Relaxed structures from a DFT study of Pt on Si's site at the 90° Shockley partial in Si (Fd-3m)

They can include metastable forms and reference structures, such as a clean host or a free molecule. Learned potentials proposed many of the starting structures, and made any amorphous part.

The defect in the dipole's cell (PtSi575), relaxed in r2SCAN:
576
Lattice="18.8602 -18.9094 0.0129 21.0645 18.9094 -0.0214 0 0 15.3992" pbc="T T T"
Si 19.645 -16.15 0.011
Si 21.833 -15.349 0.015
Si 21.742 -12.991 0.011
Si 17.303 -12.196 0.008
Si 23.926 -12.162 0.013
Si 17.268 -9.831 0.008
Si 23.901 -9.82 0.012
Si 19.493 -9.048 0.012
Si 19.523 -6.688 0.016
Si 26.126 -6.695 0.012
Si 8.259 -5.886 0.003
Si 15.072 -5.892 0.004
Si 21.752 -5.899 0.017
Si 28.337 -5.927 0.036
Si 34.783 -3.607 -0.006
Si 15.169 -3.527 0.006
Si 21.86 -3.54 0.022
Si 3.678 -2.76 0.015
Si 17.442 -2.753 0.01
Si 24.101 -2.753 0.023
Si 17.742 -0.404 0.019
Si 1.082 0.396 0.024
Si 19.982 0.399 0.004
Si 20.266 2.749 0.012
Si 7.342 2.789 0.001
Si 13.747 2.896 0.02
Si 22.519 3.539 0.013
Si 15.956 3.61 0.012
Si 16.016 5.946 0.014
Si 22.623 5.898 0.006
Si 18.227 6.715 0.007
Si 24.87 6.668 0.006
Si 24.896 9.037 0.001
Si 11.643 9.066 -0.001
Si 18.246 9.062 0.008
Si 13.844 9.841 0.033
Si 27.132 9.82 0.005
Si 20.456 9.85 -0.001
Si 20.419 12.207 -0.004
Si 27.104 12.198 -0.005
Si 16.008 12.962 -0.003
Si 22.629 12.993 -0.008
Si 22.533 15.352 -0.011
Si 18.09 16.139 -0.009
Si 28.376 -3.578 0.052
Si 3.348 -0.4 0.076
Si 7.63 0.426 0.069
Si 13.815 12.178 0.07
Si 30.55 -2.739 0.183
Si 13.35 0.614 0.266
Si 31.064 -0.414 0.604
Si 11.136 0.617 1.256
Si 33.281 -0.556 1.67
Si 11.719 -3.425 1.805
Si 10.581 2.868 1.762
Si 16.327 -16.141 1.928
Si 18.529 -15.344 1.936
Si 18.427 -12.987 1.932
Si 25.027 -12.96 1.924
Si 13.917 -12.239 1.923
Si 20.634 -12.198 1.935
Si 13.902 -9.851 1.92
Si 20.599 -9.842 1.934
Si 27.188 -9.818 1.914
Si 16.14 -9.055 1.935
Si 29.405 -9.091 1.934
Si 9.434 -9.046 1.931
Si 22.807 -9.044 1.939
Si 29.396 -6.77 1.945
Si 16.169 -6.681 1.94
Si 22.834 -6.694 1.942
Si 9.436 -6.64 1.923
Si 18.415 -5.904 1.941
Si 25.05 -5.915 1.941
Si 11.687 -5.825 1.865
Si 4.832 -3.539 1.944
Si 18.518 -3.541 1.945
Si 33.703 -2.851 1.931
Si 20.769 -2.751 1.94
Si 14.057 -2.7 1.91
Si 21.048 -0.4 1.921
Si 23.323 0.384 1.878
Si 37.707 0.407 1.907
Si 30.488 2.592 1.868
Si 23.633 2.733 1.924
Si 4.079 2.759 1.93
Si 16.97 2.759 1.941
Si 32.777 3.423 1.876
Si 19.197 3.548 1.938
Si 25.934 3.469 1.92
Si 6.23 3.607 1.904
Si 12.714 3.732 1.925
Si 25.999 5.849 1.918
Si 32.745 5.828 1.895
Si 19.299 5.904 1.932
Si 12.737 6.039 1.935
Si 28.263 6.608 1.937
Si 14.95 6.746 1.939
Si 21.525 6.696 1.929
Si 8.345 6.768 1.866
Si 28.274 9.014 1.926
Si 14.951 9.075 1.95
Si 21.556 9.056 1.926
Si 23.783 9.841 1.922
Si 17.15 9.856 1.932
Si 17.11 12.2 1.929
Si 23.755 12.207 1.92
Si 19.305 12.992 1.921
Si 25.979 13.003 1.92
Si 19.203 15.343 1.913
Si 21.391 16.143 1.911
Si 21.078 18.502 1.919
Si 31.574 -5.965 2.022
Si 25.135 -3.563 1.955
Si 27.359 -2.806 1.998
Si 7.056 -2.709 1.952
Si 27.753 -0.465 2.016
Si 14.531 -0.372 2.012
Si 4.479 0.411 1.997
Si 16.749 0.404 1.966
Si 31.524 -3.627 2.1
Si 6.793 -0.342 2.104
Pt 29.927 0.356 2.461
Si 11.236 -0.342 3.463
Si 34.247 0.35 3.674
Si 9.471 3.684 3.697
Si 15.07 -13.008 3.847
Si 10.548 -9.882 3.85
Si 26.087 -9.079 3.848
Si 12.777 -9.036 3.838
Si 12.791 -6.635 3.82
Si 8.309 -3.392 3.85
Si 10.658 -2.65 3.752
Si 24.282 -0.418 3.837
Si 36.56 -0.411 3.776
Si 26.509 0.329 3.824
Si 1.101 0.402 3.84
Si 33.986 2.716 3.801
Si 13.688 2.784 3.831
Si 22.53 3.535 3.847
Si 36.212 3.535 3.822
Si 22.633 5.899 3.847
Si 9.453 6.008 3.768
Si 31.615 6.617 3.831
Si 24.883 6.672 3.838
Si 24.913 9.05 3.84
Si 27.154 9.847 3.842
Si 20.41 12.195 3.846
Si 27.148 12.243 3.839
Si 22.618 12.983 3.842
Si 22.515 15.34 3.836
Si 18.095 16.151 3.832
Si 19.649 -16.148 3.862
Si 21.835 -15.345 3.866
Si 21.736 -12.995 3.861
Si 17.293 -12.213 3.855
Si 23.927 -12.199 3.859
Si 23.888 -9.858 3.861
Si 17.264 -9.849 3.856
Si 19.488 -9.063 3.859
Si 26.086 -6.753 3.866
Si 19.517 -6.703 3.86
Si 28.302 -6.06 3.876
Si 15.053 -5.871 3.863
Si 21.74 -5.911 3.864
Si 8.322 -5.809 3.857
Si 28.311 -3.759 3.905
Si 21.838 -3.556 3.863
Si 34.795 -3.592 3.869
Si 15.126 -3.493 3.871
Si 3.652 -2.77 3.859
Si 24.06 -2.769 3.869
Si 17.42 -2.741 3.872
Si 3.334 -0.409 3.865
Si 17.724 -0.391 3.927
Si 13.432 0.426 3.904
Si 19.996 0.397 3.88
Si 20.276 2.748 3.859
Si 27.001 2.654 3.876
Si 7.298 2.891 3.856
Si 29.369 3.272 3.893
Si 15.904 3.558 3.861
Si 29.384 5.742 3.857
Si 15.994 5.911 3.862
Si 18.209 6.692 3.855
Si 11.645 6.775 3.856
Si 18.235 9.044 3.852
Si 11.638 9.095 3.865
Si 13.851 9.833 3.877
Si 20.445 9.839 3.851
Si 13.829 12.16 3.905
Si 16.009 12.972 3.859
Si 30.434 -2.877 4.076
Si 7.706 0.601 4.121
Si 29.745 -0.672 4.619
Si 9.909 0.607 5.124
Si 27.597 -0.664 5.626
Si 10.449 2.851 5.629
Si 11.708 -3.437 5.737
Si 33.384 -0.435 5.695
Si 37.693 0.395 5.696
Si 8.358 6.744 5.719
Si 21.099 18.508 5.736
Si 16.3 -16.155 5.773
Si 18.509 -15.359 5.784
Si 18.414 -13.001 5.784
Si 25.025 -12.948 5.798
Si 13.941 -12.209 5.772
Si 20.622 -12.214 5.787
Si 20.583 -9.86 5.788
Si 13.916 -9.833 5.763
Si 27.194 -9.834 5.768
Si 9.431 -9.058 5.775
Si 22.789 -9.072 5.785
Si 29.4 -9.073 5.806
Si 16.15 -9.049 5.778
Si 29.397 -6.754 5.82
Si 9.433 -6.653 5.777
Si 16.179 -6.682 5.778
Si 22.802 -6.73 5.791
Si 25.008 -5.968 5.791
Si 18.423 -5.906 5.785
Si 11.68 -5.835 5.758
Si 4.817 -3.557 5.774
Si 25.048 -3.64 5.802
Si 18.527 -3.547 5.786
Si 27.248 -2.944 5.805
Si 20.776 -2.753 5.79
Si 33.695 -2.793 5.784
Si 7.026 -2.712 5.766
Si 14.016 -2.695 5.82
Si 21.059 -0.402 5.8
Si 4.32 0.404 5.816
Si 23.297 0.398 5.785
Si 23.607 2.746 5.781
Si 4.082 2.769 5.779
Si 16.956 2.754 5.789
Si 19.193 3.541 5.781
Si 25.888 3.509 5.772
Si 32.854 3.502 5.763
Si 6.239 3.627 5.8
Si 12.662 3.585 5.758
Si 12.705 5.931 5.767
Si 19.297 5.9 5.779
Si 25.981 5.875 5.77
Si 32.786 5.874 5.758
Si 28.248 6.612 5.765
Si 14.916 6.704 5.786
Si 21.527 6.686 5.773
Si 14.933 9.046 5.799
Si 21.555 9.047 5.772
Si 28.269 9.014 5.759
Si 17.141 9.825 5.777
Si 23.782 9.828 5.766
Si 17.112 12.168 5.77
Si 23.749 12.194 5.763
Si 19.3 12.989 5.769
Si 25.971 12.987 5.761
Si 19.206 15.346 5.759
Si 21.397 16.145 5.76
Si 31.6 -6.01 5.856
Si 31.577 -3.692 5.918
Si 6.529 -0.377 5.879
Si 14.267 -0.333 5.95
Si 16.59 0.41 5.851
Si 30.638 2.651 5.861
Si 31.191 0.344 6.155
Si 9.816 -0.374 7.31
Si 10.407 -2.683 7.595
Si 26.721 0.322 7.599
Si 34.499 0.366 7.582
Si 9.467 3.673 7.589
Si 9.444 5.996 7.646
Si 19.644 -16.152 7.709
Si 21.832 -15.351 7.714
Si 15.073 -12.998 7.702
Si 21.741 -12.994 7.711
Si 17.294 -12.204 7.71
Si 23.925 -12.166 7.714
Si 10.55 -9.87 7.704
Si 17.262 -9.838 7.709
Si 23.898 -9.825 7.713
Si 12.785 -9.054 7.689
Si 19.486 -9.055 7.712
Si 26.105 -9.045 7.694
Si 12.813 -6.668 7.67
Si 19.514 -6.694 7.716
Si 26.122 -6.707 7.713
Si 8.258 -5.888 7.7
Si 15.069 -5.896 7.704
Si 21.74 -5.906 7.717
Si 28.336 -5.944 7.739
Si 34.803 -3.629 7.684
Si 8.183 -3.514 7.693
Si 15.166 -3.529 7.706
Si 21.838 -3.547 7.723
Si 3.676 -2.762 7.713
Si 17.439 -2.754 7.711
Si 24.069 -2.761 7.722
Si 17.739 -0.404 7.72
Si 24.418 -0.415 7.67
Si 36.713 -0.41 7.65
Si 1.085 0.395 7.72
Si 19.978 0.399 7.706
Si 20.264 2.749 7.71
Si 27.02 2.681 7.67
Si 34.016 2.704 7.69
Si 7.343 2.788 7.7
Si 13.748 2.897 7.72
Si 29.333 3.416 7.714
Si 22.516 3.54 7.707
Si 36.226 3.547 7.689
Si 15.956 3.612 7.712
Si 29.364 5.813 7.699
Si 16.015 5.949 7.714
Si 22.622 5.899 7.702
Si 31.609 6.637 7.68
Si 11.649 6.737 7.689
Si 18.228 6.715 7.706
Si 24.87 6.668 7.698
Si 24.896 9.036 7.695
Si 11.645 9.058 7.701
Si 18.245 9.062 7.706
Si 13.85 9.824 7.733
Si 20.455 9.849 7.698
Si 27.135 9.809 7.69
Si 20.418 12.205 7.694
Si 27.105 12.19 7.686
Si 16.017 12.945 7.692
Si 22.628 12.991 7.69
Si 22.532 15.35 7.686
Si 18.1 16.135 7.686
Si 28.373 -3.602 7.75
Si 3.349 -0.402 7.774
Si 7.63 0.425 7.769
Si 13.826 12.154 7.768
Si 30.586 -2.861 7.866
Si 13.354 0.614 7.967
Si 31.13 -0.617 8.354
Si 11.139 0.616 8.955
Si 33.335 -0.602 9.355
Si 11.72 -3.423 9.504
Si 10.582 2.867 9.462
Si 16.33 -16.145 9.625
Si 18.53 -15.345 9.634
Si 18.427 -12.989 9.631
Si 25.027 -12.963 9.624
Si 13.9 -12.255 9.625
Si 20.634 -12.199 9.634
Si 13.894 -9.862 9.621
Si 20.599 -9.843 9.633
Si 27.187 -9.823 9.615
Si 16.133 -9.062 9.635
Si 29.405 -9.099 9.636
Si 9.432 -9.042 9.629
Si 22.806 -9.044 9.639
Si 29.399 -6.781 9.647
Si 16.165 -6.686 9.641
Si 22.832 -6.695 9.64
Si 9.435 -6.637 9.621
Si 18.411 -5.907 9.642
Si 25.047 -5.914 9.637
Si 11.687 -5.823 9.564
Si 25.134 -3.563 9.644
Si 4.831 -3.542 9.64
Si 18.513 -3.543 9.648
Si 33.741 -2.893 9.627
Si 20.761 -2.752 9.644
Si 14.058 -2.698 9.611
Si 21.038 -0.4 9.632
Si 27.598 -0.437 9.617
Si 23.304 0.39 9.593
Si 37.712 0.404 9.597
Si 23.621 2.738 9.624
Si 4.079 2.757 9.629
Si 16.971 2.761 9.642
Si 32.736 3.385 9.606
Si 19.2 3.549 9.639
Si 25.916 3.487 9.617
Si 6.23 3.605 9.604
Si 12.716 3.731 9.626
Si 32.724 5.8 9.602
Si 19.3 5.905 9.633
Si 25.991 5.863 9.618
Si 12.738 6.038 9.637
Si 28.251 6.629 9.634
Si 14.951 6.745 9.643
Si 21.527 6.694 9.629
Si 8.344 6.764 9.566
Si 28.268 9.026 9.621
Si 21.556 9.055 9.626
Si 23.783 9.839 9.62
Si 17.152 9.852 9.633
Si 17.113 12.195 9.631
Si 23.754 12.205 9.618
Si 19.307 12.989 9.622
Si 25.979 12.999 9.614
Si 19.206 15.34 9.612
Si 21.393 16.141 9.611
Si 21.082 18.5 9.614
Si 31.59 -6.01 9.729
Si 27.35 -2.794 9.676
Si 7.054 -2.71 9.651
Si 14.535 -0.37 9.715
Si 4.477 0.41 9.697
Si 16.754 0.405 9.671
Si 30.386 2.642 9.699
Si 14.952 9.074 9.658
Si 31.569 -3.686 9.797
Si 6.791 -0.343 9.804
Si 29.798 0.339 10.004
Si 11.236 -0.341 11.163
Si 34.273 0.346 11.356
Si 9.471 3.683 11.397
Si 15.072 -13.007 11.544
Si 10.55 -9.867 11.549
Si 26.09 -9.07 11.546
Si 12.779 -9.027 11.537
Si 12.793 -6.628 11.519
Si 8.309 -3.39 11.549
Si 10.658 -2.648 11.451
Si 24.303 -0.405 11.546
Si 36.575 -0.413 11.47
Si 1.097 0.401 11.54
Si 26.524 0.367 11.516
Si 34 2.711 11.5
Si 13.689 2.784 11.532
Si 36.221 3.537 11.517
Si 9.453 6.008 11.469
Si 31.613 6.64 11.533
Si 24.881 6.676 11.544
Si 24.912 9.054 11.542
Si 27.15 9.858 11.54
Si 20.41 12.195 11.548
Si 27.145 12.25 11.537
Si 22.619 12.982 11.543
Si 22.514 15.339 11.537
Si 18.102 16.148 11.535
Si 19.654 -16.148 11.559
Si 21.838 -15.344 11.564
Si 21.738 -12.993 11.559
Si 17.295 -12.211 11.553
Si 23.929 -12.196 11.558
Si 23.892 -9.852 11.559
Si 17.266 -9.846 11.554
Si 19.491 -9.059 11.558
Si 19.522 -6.699 11.56
Si 26.092 -6.743 11.561
Si 28.306 -6.04 11.567
Si 15.055 -5.867 11.563
Si 21.745 -5.904 11.563
Si 8.321 -5.805 11.555
Si 28.328 -3.733 11.581
Si 34.807 -3.605 11.58
Si 15.128 -3.49 11.573
Si 21.848 -3.549 11.563
Si 3.653 -2.773 11.559
Si 24.074 -2.759 11.564
Si 17.422 -2.739 11.575
Si 3.331 -0.411 11.566
Si 17.73 -0.39 11.635
Si 13.432 0.427 11.605
Si 20.006 0.398 11.595
Si 20.278 2.75 11.563
Si 26.992 2.697 11.576
Si 7.298 2.891 11.555
Si 29.325 3.438 11.635
Si 22.532 3.536 11.555
Si 15.905 3.558 11.563
Si 29.359 5.831 11.587
Si 15.995 5.911 11.566
Si 22.633 5.901 11.551
Si 18.21 6.693 11.557
Si 11.645 6.774 11.558
Si 18.236 9.045 11.556
Si 11.639 9.095 11.569
Si 13.852 9.833 11.591
Si 20.446 9.839 11.552
Si 13.831 12.16 11.628
Si 16.014 12.963 11.566
Si 30.461 -2.866 11.73
Si 7.705 0.6 11.821
Si 29.909 -0.613 12.206
Si 9.909 0.607 12.824
Si 27.719 -0.613 13.261
Si 10.448 2.851 13.33
Si 11.709 -3.433 13.437
Si 33.435 -0.415 13.388
Si 37.687 0.396 13.402
Si 8.36 6.75 13.418
Si 21.096 18.508 13.44
Si 16.313 -16.151 13.466
Si 18.519 -15.355 13.48
Si 18.419 -12.996 13.481
Si 25.026 -12.945 13.497
Si 13.952 -12.196 13.468
Si 20.627 -12.207 13.485
Si 20.591 -9.851 13.486
Si 13.922 -9.822 13.46
Si 27.196 -9.826 13.467
Si 22.798 -9.059 13.483
Si 29.401 -9.06 13.503
Si 9.431 -9.044 13.475
Si 16.157 -9.042 13.477
Si 16.184 -6.675 13.477
Si 22.818 -6.713 13.489
Si 29.396 -6.736 13.516
Si 9.434 -6.644 13.477
Si 18.429 -5.901 13.484
Si 25.027 -5.942 13.485
Si 11.681 -5.829 13.458
Si 4.817 -3.556 13.475
Si 25.089 -3.606 13.492
Si 18.537 -3.542 13.487
Si 27.298 -2.894 13.486
Si 33.692 -2.778 13.481
Si 7.026 -2.712 13.466
Si 14.017 -2.693 13.52
Si 20.789 -2.748 13.492
Si 21.091 -0.401 13.514
Si 4.318 0.405 13.516
Si 23.346 0.397 13.511
Si 23.616 2.748 13.49
Si 30.651 2.71 13.52
Si 4.082 2.77 13.478
Si 16.958 2.753 13.49
Si 19.193 3.542 13.483
Si 25.893 3.513 13.491
Si 32.875 3.527 13.451
Si 6.239 3.629 13.499
Si 12.661 3.586 13.458
Si 12.706 5.931 13.468
Si 19.298 5.901 13.481
Si 25.982 5.883 13.479
Si 32.797 5.896 13.451
Si 14.916 6.704 13.49
Si 21.527 6.687 13.476
Si 28.232 6.67 13.483
Si 14.934 9.046 13.508
Si 21.556 9.048 13.474
Si 28.26 9.053 13.471
Si 17.141 9.827 13.482
Si 23.783 9.829 13.47
Si 17.112 12.171 13.481
Si 23.75 12.195 13.465
Si 19.301 12.991 13.472
Si 25.972 12.988 13.463
Si 19.205 15.349 13.466
Si 21.397 16.145 13.464
Si 31.59 -5.963 13.565
Si 31.553 -3.627 13.633
Si 6.527 -0.376 13.58
Si 16.589 0.411 13.553
Si 14.267 -0.332 13.65
Si 31.262 0.412 13.787
Si 9.815 -0.374 15.009
Si 10.407 -2.682 15.295
Si 26.891 0.307 15.333
Si 34.494 0.386 15.303
Si 9.467 3.676 15.289
Si 9.444 5.999 15.345
Si 15.084 -12.986 15.398
Si 10.556 -9.856 15.401
Si 12.791 -9.046 15.387
Si 26.107 -9.036 15.392
Si 12.816 -6.662 15.369
Si 8.184 -3.512 15.394
Si 24.514 -0.417 15.389
Si 36.707 -0.407 15.364
Si 27.06 2.679 15.376
Si 34.044 2.732 15.373
Si 29.358 3.453 15.386
Si 36.249 3.561 15.379
Si 29.377 5.844 15.386
Si 11.648 6.743 15.388
Si 31.623 6.656 15.375
